Relaxed structures: amorphous Ge49S27Te24

A learned potential made each cell by melting and quenching, and DFT then relaxed it at 0 K.

A cell of the glass, with its volume free (Ge49S27Te24), relaxed in r2SCAN+rVV10:
100
Lattice="13.9534 0 0 0 13.9534 0 0 0 13.9534" pbc="T T T"
Ge 13.368 9.864 0.285
Te 10.835 10.675 0.268
Ge 2.578 11.139 0.261
Te 4.13 13.235 0.514
S 0.834 0.421 0.736
S 3.558 3.564 0.802
Ge 13.062 1.877 1.039
Te 13.139 5.836 1.057
Ge 10.552 6.454 1.094
Ge 8.923 4.513 1.271
Ge 4.481 5.569 1.346
Ge 6.469 11.541 1.423
Te 7.473 8.61 1.523
S 10.177 2.744 1.897
Ge 10.025 8.766 1.911
Ge 2.518 0.598 2.177
S 7.873 13.428 2.166
S 13.785 9.949 2.517
Ge 4.298 2.344 2.599
Ge 1.917 10.787 2.6
S 11.67 13.727 2.61
Te 6.788 4.839 2.807
S 13.65 2.872 3.068
Ge 6.766 1.586 3.423
Te 3.941 9.431 3.521
Ge 9.709 13.137 3.481
Ge 11.523 3.118 3.731
Ge 3.467 5.677 3.77
Te 1.14 7.001 4.115
S 10.382 9.092 4.083
Te 1.63 12.945 4.131
Te 11.238 5.678 4.379
Ge 12.727 12.626 4.429
Te 2.984 3.294 4.715
S 6.718 7.802 4.85
Ge 9.553 11.057 4.821
S 7.278 11.097 4.851
S 5.513 0.429 5.024
S 9.097 0.607 5.122
Ge 5.197 6.246 5.497
Ge 2.412 8.846 5.591
Ge 10.975 1.789 5.796
S 8.174 3.784 5.978
Ge 13.281 6.34 6.046
S 12.623 0.319 6.116
Ge 9.112 6.073 6.385
Ge 6.881 13.095 6.368
Ge 6.444 9.37 6.513
S 13.145 10.062 6.498
Ge 1.405 10.94 6.683
Te 0.028 3.944 6.838
Te 4.419 11.646 6.843
Ge 6.232 4.528 7.008
S 10.405 8.561 7.247
Ge 10.245 10.918 7.251
Te 3.746 7.483 7.361
Ge 4.693 2.595 7.633
Ge 9.625 2.965 7.742
Ge 12.704 8.261 7.917
S 10.655 5.093 8.05
S 1.669 13.861 8.13
Ge 12.458 11.77 8.201
Ge 4.031 13.789 8.527
Te 7.068 6.412 8.701
S 1.677 10.122 8.927
Te 8.13 10.804 8.859
S 3.546 4.242 9.049
Ge 1.261 3.921 9.119
Ge 4.086 10.159 9.183
S 12.771 1.056 9.617
Ge 0.967 1.54 9.602
Ge 9.629 8.512 9.61
Te 6.281 1.75 9.832
Ge 9.353 5.634 9.963
Ge 1.184 12.234 10.025
Te 11.863 10.177 10.368
Ge 8.576 3.071 10.455
Te 3.859 12.376 10.831
Te 9.634 0.657 10.862
Te 13.326 7.204 10.928
Ge 4.303 3.365 11.207
Ge 0.851 5.099 11.337
S 7.711 9.054 11.498
Ge 9.103 11.04 11.586
S 2.896 6.015 11.712
Te 2.252 1.598 11.845
Ge 12.111 1.221 11.885
S 11.75 3.544 11.968
Te 6.255 5.655 12.621
Te 7.063 12.409 12.809
S 10.142 6.964 12.877
Ge 8.052 3.716 12.978
S 0.658 11.337 13.043
Ge 8.001 7.578 13.13
Te 4.084 9.317 13.148
Ge 13.667 3.724 13.153
Ge 0.166 7.673 13.367
Ge 8.743 0.439 13.68
S 6.905 1.943 13.746
Ge 2.678 7.081 13.746

A cell of the glass, with its volume free (Ge49S27Te24), relaxed in r2SCAN+rVV10:
100
Lattice="13.943 0 0 0 13.943 0 0 0 13.943" pbc="T T T"
S 5.752 7.708 0.04
Ge 0.728 3.303 0.363
Ge 3.371 2.834 0.464
Ge 8.155 8.14 0.45
Te 3.322 0.087 0.729
S 6.308 11.23 0.837
Ge 0.594 0.119 1.047
Te 10.556 3.93 1.092
S 3.073 9.94 1.193
Te 11.689 7.961 1.305
Ge 0.36 7.422 1.526
Te 3.184 5.887 1.945
Te 11.335 0.658 2.095
Ge 6.234 4.707 2.12
S 8.146 6.467 2.223
Te 0.245 11.613 2.246
Te 9.636 10.851 2.434
S 13.849 3.544 2.626
Te 7.507 2.276 2.962
Ge 11.795 12.216 3.059
S 5.653 8.964 3.183
Ge 0.502 1.346 3.433
Ge 6.297 11.476 3.392
Ge 1.606 4.66 3.888
Ge 4.11 7.382 3.876
Ge 7.463 7.773 3.944
S 4.188 12.283 3.863
Ge 9.435 4.096 4.041
Ge 0.393 7.269 4.101
Ge 10.689 1.924 4.301
Te 3.027 2.303 4.271
Ge 9.392 9.287 4.557
S 2.386 8.433 4.777
Te 12.04 5.66 4.95
S 13.227 9.106 4.962
Ge 8.029 12.971 5.005
S 11.437 12.152 5.289
Ge 6.157 2.834 5.389
Te 5.938 6.295 5.513
S 1.065 12.578 5.576
Ge 11.345 8.068 5.671
Te 12.933 1.9 5.765
Ge 9.527 0.76 6.109
Ge 4.407 12.615 6.062
Ge 13.062 13.263 6.332
Ge 0.542 4.263 6.466
Te 8.397 10.7 6.484
Te 6.31 0.318 6.644
Te 8.552 3.292 6.721
Ge 2.292 2.265 6.94
S 2.305 5.801 6.856
Ge 2.418 13.644 7.044
Ge 3.596 7.814 7.425
Te 5.215 10.617 7.527
S 4.18 2.972 8.015
Te 10.631 7.816 8.168
Ge 10.565 0.888 8.381
S 1.663 9.164 8.413
Te 13.101 4.749 8.771
Ge 3.064 4.841 8.824
Te 12.457 13.017 8.808
Ge 3.121 10.721 9.149
S 2.046 12.709 9.079
S 4.523 6.477 9.257
S 8.335 12.14 9.619
Ge 11.81 2.623 9.707
S 1.216 2.038 9.805
Ge 11.328 10.029 9.848
Ge 4.896 13.939 9.822
Ge 0.714 7.656 10.048
Ge 8.957 0.263 10.222
Te 6.554 9.004 10.394
Ge 1.29 4.291 10.628
Te 6.799 1.832 10.668
Te 9.811 4.056 10.784
Ge 2.948 1.134 11.095
Ge 13.343 1.133 11.248
S 13.081 8.946 11.201
Ge 4.3 10.127 11.338
Ge 10.591 6.656 11.496
Ge 8.108 10.89 11.527
S 5.015 12.426 11.683
Ge 6.362 6.542 11.927
S 10.032 9.781 11.85
S 1.513 11.544 11.944
Te 2.676 7.729 11.959
S 3.534 3.084 12.096
Te 10.38 0.235 12.45
Ge 1.439 13.695 12.606
S 13.049 2.884 12.796
S 8.638 6.394 12.86
Ge 13.519 10.633 12.967
Ge 6.96 12.71 12.972
Ge 9.351 2.675 13.058
Ge 6.888 2.107 13.519
Ge 11.751 5.875 13.687
S 6.185 4.329 13.786
Ge 4.825 9.836 13.78
S 0.162 5.644 13.922
Ge 1.386 9.06 13.868

A cell of the glass, with its volume free (Ge49S27Te24), relaxed in r2SCAN+rVV10:
100
Lattice="13.8667 0 0 0 13.8667 0 0 0 13.8667" pbc="T T T"
Ge 7.168 4.955 0.059
Ge 10.667 6.094 0.286
Ge 5.087 12.335 0.385
S 0.313 8.212 0.649
Te 2.334 13.003 1.107
S 8.443 1.339 1.151
Te 5.985 7.123 1.231
Ge 2.642 8.282 1.247
Te 10.791 8.652 1.246
Ge 7.944 9.423 1.349
S 9.134 11.888 1.399
Te 12.184 0.233 1.637
Ge 2.187 4.321 1.695
Te 12.962 4.583 1.656
S 5.325 10.53 1.857
S 9.194 5.431 1.981
Te 4.805 3.304 2.101
Ge 0.525 11.111 2.342
Ge 13.843 7.024 2.735
Ge 9.638 13.825 2.742
S 2.347 6.39 2.772
Ge 10.658 3.92 2.976
S 2.039 9.559 3.123
Ge 6.512 4.954 3.513
Ge 3.254 13.466 3.528
Ge 5.062 11.746 3.723
Ge 10.53 8.175 3.83
Te 1.078 2.662 4.045
S 6.905 12.937 4.019
Te 7.992 9.009 4.101
Ge 3.721 2.034 4.186
Ge 8.848 11.646 4.431
Te 7.49 2.501 4.453
S 11.996 9.752 4.557
Ge 10.941 5.792 4.716
Te 1.068 12.532 4.765
Te 11.453 2.098 5.504
Te 4.632 9.966 5.611
Ge 2.597 5.615 5.945
Te 5.359 5.575 5.875
Ge 1.822 10.137 6.013
Te 13.251 6.323 6.061
Ge 5.275 2.74 6.21
Ge 9.217 3.205 6.294
S 9.394 5.453 6.414
Ge 0.913 2.236 6.645
Ge 12.92 9.092 6.578
Te 4.63 13.747 6.996
Te 8.325 12.085 7.121
S 2.556 3.589 7.376
S 10.677 8.558 7.409
Te 7.132 8.353 7.709
Ge 5.695 11.363 7.683
Ge 12.558 2.617 7.821
Ge 1.205 13.709 7.752
Te 3.121 7.385 8.099
S 12.811 13.207 8.095
S 8.634 2.083 8.162
Ge 12.259 5.108 8.408
Ge 9.073 9.979 8.525
Te 2.014 11.256 8.589
S 7.305 5.054 9.192
Ge 10.77 7.054 9.155
Ge 0.632 7.812 9.343
S 5.154 2.624 9.4
Ge 13.135 11.256 9.403
Ge 2.64 4.897 9.517
Ge 4.91 0.346 9.564
Ge 11.466 1.155 9.642
Ge 8.282 7.018 9.555
S 1.656 1.082 9.795
S 0.258 5.446 9.805
Ge 8.698 3.493 9.932
Ge 6.497 11.026 10.315
S 6.821 13.321 10.396
Ge 10.286 10.61 10.765
Te 11.071 3.842 10.861
Ge 3.038 13.425 11.041
Ge 13.56 0.899 11.06
Te 11.592 8.307 11.304
Ge 5.693 2.904 11.527
Ge 3.377 6.616 11.55
S 1.502 8.197 11.514
S 7.874 2.422 11.749
Ge 7.494 8.003 11.685
Ge 2.059 3.259 11.811
Te 13.766 12.28 11.949
S 5.442 4.993 12.141
S 8.377 10.109 12.132
Te 4.425 10.622 12.181
S 10.162 13.661 12.389
S 8.668 6.301 12.641
S 0.155 2.353 12.742
Ge 0.074 6.645 12.749
Ge 5.168 8.077 12.73
Te 3.987 1.455 12.902
S 2.212 5.274 13.24
Ge 8.037 13.265 13.649
Ge 11.386 12.098 13.73
Ge 10.516 1.733 13.796

A cell of the glass, with its volume free (Ge49S27Te24), relaxed in r2SCAN+rVV10:
100
Lattice="13.9495 0 0 0 13.9495 0 0 0 13.9495" pbc="T T T"
S 7.221 5.897 0.202
Ge 3.32 4.386 0.331
S 1.63 10.411 0.753
S 13.339 13.089 0.827
Ge 11.727 6.14 0.854
Te 2.195 6.868 1.12
S 7.953 2.385 1.303
Ge 5.491 5.058 1.446
Te 6.814 12.903 1.648
Ge 5.012 0.868 1.72
S 9.821 6.865 1.749
Te 11.55 10.147 1.658
Ge 1.187 2.066 2.03
Ge 5.13 10.894 2.201
Te 2.749 13.635 2.265
S 2.834 3.581 2.44
Te 7.002 8.817 2.409
Ge 6.158 2.941 2.609
Te 13.174 5.101 2.731
Te 11.014 1.385 2.874
Ge 13.236 0.005 3.051
Ge 5.507 6.768 3.25
Ge 10.642 8.346 3.259
Ge 12.308 11.759 3.556
Te 3.197 7.894 3.67
S 8.642 11.356 4.319
Ge 12.146 6.791 4.447
Ge 8.611 9.05 4.612
Te 0.577 10.886 4.669
Ge 3.961 11.203 4.724
S 5.156 13.261 4.98
Ge 6.239 3.196 5.141
Ge 1.521 5.91 5.113
Ge 0.956 13.595 5.253
Ge 11.269 2.139 5.352
Ge 10.659 11.901 5.368
S 8.239 0.536 5.477
Te 3.618 2.995 5.459
S 9.768 3.829 5.486
Te 6.409 5.871 5.525
S 13.869 7.543 5.642
Te 13.721 2.961 5.848
S 5.529 9.89 5.965
Ge 7.119 12.448 6.009
Ge 11.012 5.579 6.272
S 11.171 10.066 6.509
Ge 10.353 0.106 6.616
Ge 3.649 0.049 6.841
Ge 7.806 7.937 6.898
Ge 7.451 2.116 7.176
Ge 13.419 10.59 7.223
Te 13.266 13.353 7.378
S 9.77 6.867 7.627
Ge 12.87 4.703 7.654
Te 2.573 6.375 7.692
Ge 3.518 3.899 7.885
S 3.176 11.846 7.859
Ge 5.039 10.679 8.033
S 5.719 0.59 8.101
S 5.545 4.016 8.805
S 8.212 9.905 8.809
Ge 7.078 11.989 8.813
Ge 9.153 13.496 8.833
Te 11.553 3.1 9.249
S 13.17 7.681 9.308
Ge 10.589 9.552 9.313
Te 2.36 2.203 9.435
Ge 0.498 5.687 9.362
S 4.802 8.969 9.415
S 10.749 12.07 9.708
Ge 5.075 1.993 10
Te 8.209 5.157 10.264
Ge 6.889 8.356 10.265
S 8.813 1.169 10.351
Ge 10.69 4.968 10.876
Ge 11.857 7.17 11.047
Te 13.735 11.24 11.332
Ge 6.554 12.184 11.327
S 12.46 0.667 11.44
Te 4.543 5.99 11.403
S 10.235 8.625 11.476
S 2.116 8.616 11.554
Ge 11.545 12.656 11.77
Ge 13.712 4.004 11.851
Te 4.02 11.979 11.902
Ge 7.913 0.168 12.181
Ge 6.716 4.695 12.344
Te 7.298 10.02 12.644
S 0.728 5.805 12.971
Ge 3.689 7.954 13.046
Ge 0.57 9.415 12.998
Ge 13.079 7.369 13.14
Te 1.143 2.085 13.233
Ge 6.876 2.259 13.232
Te 11.069 3.984 13.324
S 4.703 1.666 13.561
Ge 12.549 1.175 13.736
Ge 4.797 10.174 13.664
Te 9.768 12.885 13.652
Ge 1.567 12.637 13.788

A cell of the glass, with its volume free (Ge49S27Te24), relaxed in r2SCAN+rVV10:
100
Lattice="13.9258 0 0 0 13.9258 0 0 0 13.9258" pbc="T T T"
S 8.714 11.442 0.21
Te 12.42 1.76 0.275
Ge 2.668 2.858 0.567
Ge 12.605 4.475 0.75
Ge 11.217 11.691 0.665
Ge 8.895 6.858 1.023
Te 5.86 8.202 0.966
S 0.306 11.571 1.005
Ge 6.244 2.065 1.086
Te 4.159 11.505 1.146
Ge 8.327 13.481 1.117
Ge 2.028 10.047 1.199
Ge 11.401 7.627 1.414
Ge 2.762 6.263 1.502
Ge 5.264 5.781 1.671
Ge 9.188 4.241 1.771
Ge 8.646 9.633 1.789
S 6.39 13.743 2.067
Te 1.052 4.304 2.179
S 11.05 9.86 2.16
S 4.206 2.549 2.323
S 9.946 0.113 2.527
S 7.571 3.163 3.076
S 12.715 7.077 3.203
Te 2.317 8.327 3.183
Ge 4.937 9.502 3.244
Te 11.218 3.6 3.299
Ge 3.868 13.053 3.446
Te 1.37 0.137 3.516
Ge 5.58 4.224 3.687
Te 7.707 10.911 3.997
Te 8.747 6.661 4.228
Ge 13.008 9.238 4.532
Ge 9.469 12.957 4.473
Ge 11.409 5.874 4.822
S 3.537 11.234 4.892
Te 11.954 12.438 4.885
Ge 5.401 0.715 5.44
Ge 0.219 4.915 5.505
Te 5.455 7.783 5.699
Te 13.292 2.227 5.812
S 2.632 4.889 5.808
Ge 1.76 1.206 5.855
Ge 8.057 8.743 5.857
S 11.093 8.949 5.862
Ge 7.846 0.123 6.107
Ge 7.079 5.672 6.182
S 0.479 8.125 6.226
Ge 4.421 12.481 6.56
Ge 1.113 10.463 6.722
Ge 2.948 3.08 7.039
Ge 10.952 11.176 7.131
S 7.738 12.163 7.431
Te 10.126 3.795 7.51
Ge 9.354 1.36 7.706
S 13.336 5.32 7.691
Te 2.031 13.304 7.708
Te 5.321 2.124 7.825
Ge 12.449 8.13 7.764
Ge 7.977 7.248 8.203
Ge 4.653 10.629 8.248
Te 11.448 0.002 8.364
Ge 12.659 3.057 8.373
S 2.642 9.713 8.372
Ge 1.449 6.249 8.501
Te 13.119 10.738 8.671
Ge 6.052 8.655 9.069
S 9.86 8.194 9.17
Te 2.006 3.598 9.527
Ge 7.524 12.863 9.546
Ge 3.526 0.719 9.737
S 8.191 1.128 9.768
Ge 4.541 4.519 10.225
Te 7.822 5.4 10.184
S 0.26 7.416 10.2
Te 4.204 7.214 10.398
Te 5.066 12.317 10.391
S 9.091 11.943 10.767
Ge 10.229 0.075 10.873
Ge 10.059 6.682 10.866
S 6.887 9.475 10.974
Ge 12.605 6.451 11.437
Ge 12.175 2.576 11.492
Te 0.916 13.858 11.548
S 1.836 10.172 11.768
S 10.075 3.599 11.938
Ge 6.67 7.4 12.023
S 13.517 4.522 12.123
Te 11.863 10.348 12.217
Te 4.774 1.28 12.547
Ge 0.309 11.572 12.615
Ge 4.125 3.913 12.683
S 9.381 7.816 12.739
S 8.522 0.87 13.231
S 2.36 6.675 13.239
Ge 12.777 8.108 13.303
Ge 1.284 8.619 13.306
S 6.011 4.735 13.712
Ge 2.527 0.334 13.82
Ge 9.864 2.577 13.912

A cell of the glass, with its volume free (Ge49S27Te24), relaxed in r2SCAN+rVV10:
100
Lattice="13.9623 0 0 0 13.9623 0 0 0 13.9623" pbc="T T T"
Ge 9.001 6.379 0
S 13.023 3.691 0.128
Ge 13.277 6.288 0.072
S 7.825 1.248 0.217
Te 13.715 9.252 0.25
Ge 6.989 9.574 0.217
S 6.857 5.863 0.381
Ge 3.818 11.659 0.373
Ge 10.792 3.813 0.995
S 3.993 7.506 1.03
S 6.792 11.671 1.026
Ge 9.882 1.274 1.269
Te 10.658 12.526 1.481
Te 2.931 2.755 1.562
Ge 6.216 7.633 1.608
Ge 10.803 9.387 1.781
Ge 3.27 9.569 1.925
Ge 5.827 2.697 1.987
Te 10.591 6.504 2.078
Te 1.469 12.518 2.22
Ge 0.999 8.601 2.51
Ge 8.367 12.002 2.604
S 5.342 0.603 2.894
Te 1.271 6.033 2.912
S 8.739 1.814 3.248
Ge 2.23 0.864 3.513
Te 13.583 1.68 3.74
Ge 12.826 5.198 3.703
Ge 7.367 0.071 3.753
Te 8.806 9.742 3.793
Ge 4.682 9.334 4.008
Ge 6.732 7.723 4.093
Te 13.158 9.514 4.188
Te 5.39 4.409 4.402
Ge 13.076 13.032 4.72
Ge 3.307 2.754 5.096
Te 5.822 11.424 5.107
Ge 12.487 7.165 5.285
Ge 13.892 3.724 5.503
S 2.966 9.116 5.492
Te 9.528 4.125 5.589
Ge 2.698 13.133 5.651
Te 10.557 13.558 5.75
S 10.367 7.75 5.963
Ge 6.767 0.794 6.096
Ge 7.108 3.281 6.069
S 2.017 4.096 6.33
Ge 3.688 10.951 6.64
Te 4.259 0.948 6.994
Te 0.492 13.795 6.96
Ge 8.018 10.011 7.24
S 13.58 6.847 7.27
Ge 9.84 6.058 7.359
Te 5.765 7.734 7.394
Te 12.377 10.473 7.522
Ge 10.029 11.623 7.492
Ge 10.252 1.786 7.606
Te 12.851 2.957 7.822
S 7.865 0.274 7.98
S 6.272 4.144 7.982
Ge 12.096 5.495 8.338
Ge 7.946 7.116 8.715
S 6.487 11.195 8.682
Ge 4.645 9.815 8.817
Te 2.516 7.297 9.266
S 8.925 9.016 9.268
S 1.547 10.858 9.332
Ge 13.673 12.263 9.261
Ge 6.132 13.422 9.424
S 9.706 3.625 9.573
Ge 12.031 8.699 9.562
S 11.17 0.528 9.706
Ge 7.508 3.975 9.856
Ge 10.193 12.421 9.87
Ge 0.611 8.949 10.148
S 1.863 0.418 10.15
S 2.753 3.815 10.336
Ge 1.316 5.491 10.631
S 7.386 6.067 10.642
Ge 12.822 5.116 10.685
Ge 3.465 12.889 11.018
Ge 10.486 2.186 11.232
S 6.504 2.497 11.178
Te 11.745 10.832 11.329
Ge 1.542 2.259 11.393
Te 8.033 12.748 11.395
Ge 8.264 1.341 12.018
Ge 13.01 2.8 11.984
S 12.144 6.78 11.999
Te 5.249 10.058 12.299
Ge 1.639 8.481 12.421
Ge 4.069 7.604 12.5
S 4.494 0.222 12.73
S 2.007 11.716 12.677
Te 12.708 0.087 12.931
S 1.488 6.093 12.852
S 9.679 4.464 13.001
Te 9.318 8.924 13.107
Ge 2.689 1.342 13.371
Ge 1.082 13.473 13.806
